Relaxed structures: Fm-3m NdSe(100) on P63/mmc SrAgP(10-10)

2 cells of NdSe(100) on 1 of SrAgP(10-10), with [011] along [1-210]; the film is strained by +4.3% and −2.0% in the plane and −0.1% along its normal. The learned potential PET-MAD placed the film on the substrate, for up to three pairs of terminations. DFT then relaxed up to 6 Å on each side of the interface, with the rest of the substrate held and the rest of the film rigid, and the same atoms of each slab alone.

The interface (12 Ag, 8 Nd, 12 P, 8 Se and 12 Sr atoms), relaxed in r2SCAN+rVV10:
52
Lattice="4.394 0 0 0 8.2512 0 0 0 48" pbc="T T F"
Ag 2.198 6.186 6.502
P 0.002 6.184 7.483
Sr 2.201 0.007 8.814
Sr 2.197 4.12 8.812
P 4.393 2.064 9.913
Ag 4.392 6.186 10.014
Ag 2.199 2.063 11.276
P 2.195 6.192 11.277
Sr 0 0 12.541
Sr 0 4.126 12.541
P 2.197 2.063 13.809
Ag 2.197 6.188 13.809
Ag 0 2.063 15.078
P 0 6.188 15.078
Sr 2.197 0 16.346
Sr 2.197 4.126 16.346
P 0 2.063 17.615
Ag 0 6.188 17.615
Ag 2.197 2.063 18.883
P 2.197 6.188 18.883
Sr 0 0 20.152
Sr 0 4.126 20.152
P 2.197 2.063 21.42
Ag 2.197 6.188 21.42
Ag 0 2.063 22.689
P 0 6.188 22.689
Sr 2.197 0 23.957
Sr 2.197 4.126 23.957
P 0 2.052 25.235
Ag 0 6.205 25.217
Ag 2.197 2.032 26.494
P 2.197 6.182 26.57
Sr 0 4.161 27.67
Sr 0 8.187 27.775
P 2.197 1.976 29.023
Ag 0 2.171 30.005
Se 4.393 6.356 31.868
Nd 2.196 0.205 32.062
Nd 2.196 4.247 32.092
Se 4.392 2.227 32.493
Se 2.197 0.147 35.053
Se 2.197 4.296 35.055
Nd 0 6.346 35.095
Nd 0 2.222 35.306
Nd 2.197 0.155 38.114
Se 4.393 2.219 38.086
Nd 2.197 4.28 38.114
Se 4.393 6.344 38.086
Nd 4.392 2.22 40.989
Nd 4.392 6.345 40.989
Se 2.196 0.158 41.285
Se 2.196 4.284 41.285

The strained slab of Fm-3m NdSe(100) alone (8 Nd and 8 Se atoms), relaxed in r2SCAN+rVV10:
16
Lattice="4.394 0 0 0 8.2512 0 0 0 22.4" pbc="T T F"
Se 4.393 2.206 6.629
Se 4.393 6.331 6.63
Nd 2.196 0.143 7.015
Nd 2.196 4.268 7.015
Nd 0.001 2.205 9.713
Nd 0.001 6.33 9.713
Se 2.198 0.142 9.821
Se 2.198 4.268 9.821
Nd 2.199 0.14 12.726
Se 0.001 2.204 12.698
Nd 2.199 4.266 12.726
Se 0.001 6.329 12.698
Nd 0 2.205 15.601
Nd 0 6.33 15.601
Se 2.197 0.143 15.896
Se 2.197 4.269 15.896
